Relaxed structures: P21/c Ca3WO6(10-1) on Fd-3m ZnCr2O4(110)

1 cell of Ca3WO6(10-1) on 1 of ZnCr2O4(110), with [010] along [1-10]; the film is strained by +3.5% and +1.5% in the plane and −1.8% along its normal. The learned potential PET-MAD placed the film on the substrate, for up to three pairs of terminations. DFT then relaxed up to 6 Å on each side of the interface, with the rest of the substrate held and the rest of the film rigid, and the same atoms of each slab alone.

The interface (21 Ca, 28 Cr, 98 O, 7 W and 14 Zn atoms), relaxed in r2SCAN+rVV10:
168
Lattice="5.899 0 0 0 8.2434 0 0 0 53.76" pbc="T T F"
O 0.013 5.864 7.061
O 0.001 2.295 7.462
Cr 0.004 4.18 7.495
Zn 0.002 7.149 8.479
O 1.529 0.111 8.795
O 4.374 0.111 8.793
O 1.392 3.936 8.834
O 4.508 3.94 8.829
Cr 1.342 1.935 8.869
Cr 4.558 1.937 8.866
Zn 2.95 4.939 9.085
O 2.952 1.991 9.976
Cr 2.953 8.187 10.059
O 5.898 2.176 10.236
Cr 0 4.127 10.324
O 0 6.064 10.361
O 2.95 6.27 10.38
Zn 2.949 3.043 11.693
O 1.359 4.211 11.734
O 4.539 4.211 11.733
Cr 1.462 6.216 11.716
Cr 4.438 6.215 11.717
O 1.643 8.156 11.701
O 4.256 8.156 11.701
Zn 0 0.934 11.769
O 0 6.109 13.044
O 2.95 6.256 13.044
Cr 2.95 0 13.184
Cr 0 4.122 13.184
O 2.95 1.987 13.325
O 0 2.135 13.325
O 1.615 0.074 14.659
O 4.284 0.074 14.659
Cr 1.475 2.061 14.659
Cr 4.424 2.061 14.659
O 1.334 4.048 14.659
O 4.565 4.048 14.659
Zn 2.95 5.152 14.659
Zn 0 7.213 14.659
O 2.95 1.987 15.993
O 0 2.135 15.993
Cr 2.95 0 16.134
Cr 0 4.122 16.134
O 0 6.109 16.274
O 2.95 6.256 16.274
Zn 0 1.03 17.609
Zn 2.95 3.091 17.609
O 1.334 4.196 17.609
O 4.565 4.196 17.609
Cr 1.475 6.183 17.609
Cr 4.424 6.183 17.609
O 1.615 8.17 17.609
O 4.284 8.17 17.609
O 0 6.109 18.943
O 2.95 6.256 18.943
Cr 2.95 0 19.083
Cr 0 4.122 19.083
O 2.95 1.987 19.224
O 0 2.135 19.224
O 1.615 0.074 20.558
O 4.284 0.074 20.558
Cr 1.475 2.061 20.558
Cr 4.424 2.061 20.558
O 1.334 4.048 20.558
O 4.565 4.048 20.558
Zn 2.95 5.152 20.558
Zn 0 7.213 20.558
O 2.95 1.987 21.892
O 0 2.135 21.892
Cr 2.95 0 22.033
Cr 0 4.122 22.033
O 0 6.109 22.173
O 2.95 6.256 22.173
Zn 5.896 1.021 23.511
Zn 2.959 3.084 23.504
O 1.353 4.202 23.479
O 4.568 4.199 23.487
Cr 1.478 6.191 23.503
Cr 4.42 6.191 23.503
O 1.619 8.167 23.503
O 4.271 8.168 23.529
O 5.894 6.104 24.813
Cr 0.019 4.122 24.911
O 2.947 6.268 24.867
Cr 2.922 0.012 25.03
O 2.956 1.991 25.121
O 0.007 2.151 25.105
O 4.553 4.062 26.335
Zn 5.805 7.294 26.35
O 1.51 0.117 26.405
Cr 1.501 2.093 26.446
O 1.367 4.106 26.416
O 4.215 0.093 26.525
Cr 4.4 2.047 26.456
Zn 2.971 5.249 26.528
O 0.039 2.204 27.709
Cr 5.799 4.161 27.714
O 2.974 2.133 27.884
O 5.863 6.109 27.974
Ca 2.623 8.113 28.305
O 3.2 5.914 28.4
O 4.781 4.069 29.297
Ca 4.974 1.843 29.625
Ca 2.507 3.876 29.592
W 4.812 6.063 29.623
O 4.572 7.879 29.876
O 0.455 5.697 30.546
O 0.915 2.559 30.668
O 3.708 5.601 31.072
O 3.521 2.496 31.305
O 2.128 0.201 31.714
Ca 5.208 4.043 32.117
W 1.863 1.998 32.207
Ca 1.855 6.149 32.259
Ca 4.38 8.208 32.426
O 1.57 3.851 32.865
O 0.194 1.486 33.087
O 5.829 6.626 33.376
O 2.903 1.665 33.795
O 3.219 6.782 34.036
O 4.505 4.365 34.325
Ca 1.518 0.065 34.829
Ca 4.829 2.059 34.94
W 4.828 6.181 34.94
Ca 2.24 4.055 35.048
O 5.152 7.999 35.551
O 0.538 5.578 35.844
O 0.859 2.449 36.078
O 3.806 5.772 36.507
O 3.488 2.645 36.744
O 2.203 0.223 37.036
Ca 5.189 4.169 37.539
W 1.879 2.041 37.648
Ca 1.877 6.161 37.651
Ca 4.465 8.158 37.758
O 1.556 3.856 38.261
O 0.268 1.444 38.55
O 5.85 6.556 38.791
O 2.903 1.63 39.214
O 3.219 6.747 39.455
O 4.505 4.33 39.745
Ca 1.518 0.03 40.248
Ca 4.829 2.024 40.36
W 4.828 6.146 40.359
Ca 2.24 4.02 40.467
O 5.152 7.963 40.97
O 0.538 5.543 41.263
O 0.859 2.414 41.498
O 3.747 5.697 41.883
O 3.503 2.602 42.136
O 2.188 0.185 42.474
Ca 5.14 4.121 42.933
W 1.882 2.042 43.085
Ca 1.889 6.171 43.09
Ca 4.485 0.175 43.151
O 1.538 3.858 43.657
O 5.603 6.361 43.91
O 0.292 1.493 43.982
O 3.007 1.591 44.543
O 4.304 4.32 45.262
O 2.9 6.513 45.348
W 4.799 6.203 45.529
Ca 1.536 0.327 45.855
Ca 4.943 2.166 45.906
Ca 1.916 4.173 45.913
O 4.988 8.026 45.92
O 1.094 2.289 46.671
O 0.161 5.7 46.695

The strained slab of P21/c Ca3WO6(10-1) alone (21 Ca, 42 O and 7 W atoms), relaxed in r2SCAN+rVV10:
70
Lattice="5.899 0 0 0 8.2434 0 0 0 32" pbc="T T F"
O 3.643 6.662 6.947
O 2.714 1.803 6.986
O 4.702 4.32 7.712
Ca 1.883 8.166 7.72
Ca 4.747 1.932 7.753
Ca 2.253 3.765 7.785
W 4.894 6.135 8.113
O 0.897 5.83 8.297
O 5.387 8.016 8.414
O 0.785 2.511 9.104
O 3.501 2.631 9.66
O 4.084 5.969 9.728
O 2.271 0.246 9.977
Ca 5.216 3.932 10.502
W 1.916 2.057 10.56
Ca 1.911 6.173 10.561
Ca 4.56 8.213 10.716
O 1.609 3.912 11.178
O 0.299 1.493 11.512
O 0.052 6.644 11.76
O 2.943 1.681 12.145
O 3.259 6.798 12.386
O 4.545 4.381 12.675
Ca 1.558 0.081 13.178
Ca 4.869 2.075 13.29
W 4.868 6.197 13.289
Ca 2.28 4.071 13.397
O 5.191 8.014 13.9
O 0.578 5.594 14.193
O 0.899 2.465 14.428
O 3.846 5.788 14.857
O 3.527 2.661 15.094
O 2.243 0.238 15.386
Ca 5.229 4.185 15.889
W 1.919 2.057 15.998
Ca 1.917 6.177 16
Ca 4.504 8.174 16.108
O 1.596 3.872 16.61
O 0.308 1.459 16.9
O 5.89 6.572 17.14
O 2.943 1.646 17.564
O 3.259 6.763 17.805
O 4.545 4.346 18.094
Ca 1.558 0.045 18.598
Ca 4.869 2.04 18.709
W 4.868 6.162 18.709
Ca 2.28 4.036 18.817
O 5.191 7.979 19.32
O 0.578 5.559 19.613
O 0.899 2.43 19.847
O 3.787 5.713 20.233
O 3.543 2.618 20.485
O 2.228 0.201 20.823
Ca 5.179 4.137 21.283
W 1.922 2.058 21.434
Ca 1.929 6.187 21.439
Ca 4.525 0.191 21.5
O 1.578 3.874 22.006
O 0.332 1.509 22.332
O 5.643 6.377 22.259
O 3.047 1.607 22.892
O 4.344 4.336 23.611
O 2.939 6.529 23.697
W 4.839 6.219 23.879
Ca 1.575 0.343 24.205
Ca 4.983 2.182 24.256
Ca 1.956 4.189 24.263
O 5.028 8.042 24.269
O 1.133 2.305 25.021
O 0.201 5.716 25.045

The interface (21 Ca, 28 Cr, 98 O, 7 W and 14 Zn atoms), relaxed in r2SCAN+rVV10:
168
Lattice="5.899 0 0 0 8.2434 0 0 0 53.76" pbc="T T F"
O 0.013 5.864 6.691
O 0.001 2.295 7.092
Cr 0.004 4.18 7.125
Zn 0.002 7.149 8.11
O 1.529 0.111 8.425
O 4.374 0.111 8.423
Cr 1.342 1.935 8.499
Cr 4.558 1.937 8.496
O 1.392 3.936 8.464
O 4.508 3.94 8.459
Zn 2.95 4.939 8.715
O 2.952 1.991 9.606
Cr 2.953 8.187 9.689
O 5.898 2.176 9.866
Cr 0 4.127 9.954
O 0 6.064 9.991
O 2.95 6.27 10.01
Zn 2.949 3.043 11.323
Cr 1.462 6.216 11.346
Cr 4.438 6.215 11.347
O 1.643 8.156 11.331
O 4.256 8.156 11.331
Zn 0 0.934 11.399
O 1.359 4.211 11.364
O 4.539 4.211 11.363
O 0 6.109 12.674
O 2.95 6.256 12.674
Cr 2.95 0 12.814
Cr 0 4.122 12.814
O 2.95 1.987 12.955
O 0 2.135 12.955
O 1.615 0.074 14.289
O 4.284 0.074 14.289
Cr 1.475 2.061 14.289
Cr 4.424 2.061 14.289
O 1.334 4.048 14.289
O 4.565 4.048 14.289
Zn 2.95 5.152 14.289
Zn 0 7.213 14.289
O 2.95 1.987 15.623
O 0 2.135 15.623
Cr 2.95 0 15.764
Cr 0 4.122 15.764
O 0 6.109 15.904
O 2.95 6.256 15.904
Zn 0 1.03 17.239
Zn 2.95 3.091 17.239
O 1.334 4.196 17.239
O 4.565 4.196 17.239
Cr 1.475 6.183 17.239
Cr 4.424 6.183 17.239
O 1.615 8.17 17.239
O 4.284 8.17 17.239
O 0 6.109 18.573
O 2.95 6.256 18.573
Cr 2.95 0 18.713
Cr 0 4.122 18.713
O 2.95 1.987 18.854
O 0 2.135 18.854
O 1.615 0.074 20.188
O 4.284 0.074 20.188
Cr 1.475 2.061 20.188
Cr 4.424 2.061 20.188
O 1.334 4.048 20.188
O 4.565 4.048 20.188
Zn 2.95 5.152 20.188
Zn 0 7.213 20.188
O 2.95 1.987 21.522
O 0 2.135 21.523
Cr 2.95 0 21.663
Cr 0 4.122 21.663
O 0 6.109 21.803
O 2.95 6.256 21.803
Zn 5.875 0.998 23.12
Zn 2.94 3.072 23.148
O 1.363 4.212 23.098
O 4.552 4.198 23.073
Cr 1.468 6.199 23.131
Cr 4.405 6.198 23.145
O 1.597 8.171 23.142
O 4.225 8.186 23.202
O 5.888 6.129 24.424
Cr 0.004 4.137 24.509
O 2.912 6.287 24.529
Cr 2.842 0.035 24.724
O 5.89 2.127 24.747
O 2.764 2.021 24.82
O 4.446 4.041 25.716
Cr 4.361 2.088 25.904
Zn 2.848 5.057 26.045
Zn 5.802 7.352 25.986
O 1.18 4.104 26.105
O 1.526 0.163 26.23
O 4.157 0.188 26.173
Cr 1.32 2.126 26.271
O 5.583 2.267 27.345
Cr 5.518 4.332 27.304
O 5.616 6.23 27.471
O 3.604 4.601 27.975
Ca 2.901 0.042 28.113
O 2.299 2.221 28.129
O 0.697 4.274 28.911
W 2.498 3.9 29.391
Ca 0.031 1.901 29.507
Ca 4.951 6.023 29.504
O 2.72 5.602 30.094
O 4.538 0.053 30.219
O 4.061 3.161 30.22
O 1.2 0.246 30.893
O 1.578 3.107 30.884
O 5.785 6.16 31.565
Ca 2.959 1.61 31.796
W 5.57 8.047 31.892
Ca 5.553 3.876 31.988
Ca 2.202 6.066 32.196
O 5.271 1.616 32.463
O 3.859 7.627 32.787
O 3.665 4.449 33.122
O 0.691 7.699 33.491
O 1.007 4.573 33.732
O 2.292 2.155 34.021
Ca 5.205 6.099 34.525
W 2.616 3.972 34.636
Ca 2.617 8.093 34.636
Ca 0.028 1.846 34.743
O 2.939 5.789 35.246
O 4.225 3.369 35.54
O 4.546 0.239 35.774
O 1.594 3.562 36.203
O 1.275 0.436 36.44
O 5.89 6.256 36.732
Ca 2.977 1.96 37.235
Ca 5.564 3.951 37.346
W 5.566 8.075 37.344
Ca 2.252 5.948 37.454
O 5.243 1.647 37.956
O 3.955 7.477 38.246
O 3.638 4.346 38.487
O 0.691 7.664 38.91
O 1.007 4.538 39.151
O 2.292 2.12 39.44
Ca 5.205 6.063 39.944
W 2.616 3.937 40.055
Ca 2.617 8.058 40.055
Ca 0.028 1.811 40.163
O 2.939 5.754 40.666
O 4.225 3.334 40.959
O 4.546 0.204 41.194
O 1.575 3.526 41.585
O 1.264 0.411 41.948
O 5.87 6.264 42.237
Ca 5.536 3.966 42.641
Ca 2.957 2.098 42.785
W 5.535 8.113 42.787
Ca 2.261 5.803 42.901
O 5.24 1.679 43.356
O 3.866 7.514 43.637
O 3.641 4.258 43.819
O 0.951 4.396 44.461
O 0.473 7.702 44.513
O 2.367 2.075 44.992
Ca 5.11 5.79 45.061
Ca 2.491 8.073 45.294
Ca 0.077 2.446 45.441
W 2.65 4.013 45.654
O 2.862 5.888 45.827
O 4.307 3.683 46.32
O 1.513 3.597 46.946

The strained slab of P21/c Ca3WO6(10-1) alone (21 Ca, 42 O and 7 W atoms), relaxed in r2SCAN+rVV10:
70
Lattice="5.899 0 0 0 8.2434 0 0 0 33.6" pbc="T T F"
O 3.568 4.404 7.199
O 0.78 4.298 7.83
O 2.25 2.102 8.337
W 2.44 3.976 8.496
Ca 5.01 5.542 8.697
Ca 2.593 8.144 8.838
Ca 5.886 2.191 9.085
O 2.725 5.91 9.163
O 4.602 0.289 9.638
O 4.151 3.599 9.684
O 1.452 3.729 10.333
O 1.219 0.47 10.496
O 5.745 6.307 10.785
Ca 2.833 2.178 11.237
Ca 2.128 5.888 11.364
W 5.452 8.114 11.36
Ca 5.454 4.02 11.505
O 5.121 1.72 11.911
O 3.826 7.573 12.206
O 3.515 4.459 12.557
O 0.55 7.779 12.947
O 0.866 4.652 13.188
O 2.152 2.235 13.477
Ca 5.064 6.178 13.981
W 2.475 4.051 14.092
Ca 2.476 8.172 14.092
Ca 5.786 1.925 14.2
O 2.799 5.869 14.703
O 4.085 3.448 14.996
O 4.406 0.319 15.23
O 1.453 3.642 15.659
O 1.135 0.515 15.896
O 5.749 6.336 16.188
Ca 2.836 2.039 16.691
Ca 5.423 4.031 16.802
W 5.425 8.154 16.8
Ca 2.112 6.028 16.91
O 5.102 1.726 17.412
O 3.814 7.557 17.702
O 3.497 4.426 17.943
O 0.55 7.744 18.366
O 0.866 4.617 18.607
O 2.152 2.2 18.896
Ca 5.064 6.143 19.4
W 2.475 4.016 19.511
Ca 2.476 8.137 19.512
Ca 5.786 1.89 19.619
O 2.799 5.833 20.122
O 4.085 3.413 20.415
O 4.406 0.284 20.65
O 1.434 3.606 21.041
O 1.123 0.49 21.404
O 5.73 6.343 21.693
Ca 5.395 4.045 22.097
Ca 2.817 2.177 22.241
W 5.394 8.193 22.243
Ca 2.12 5.882 22.357
O 5.1 1.759 22.812
O 3.725 7.594 23.093
O 3.5 4.338 23.275
O 0.81 4.476 23.917
O 0.332 7.782 23.969
O 2.227 2.155 24.448
Ca 4.969 5.87 24.517
Ca 2.35 8.152 24.75
Ca 5.836 2.525 24.897
W 2.509 4.092 25.11
O 2.722 5.967 25.283
O 4.166 3.763 25.776
O 1.372 3.676 26.402
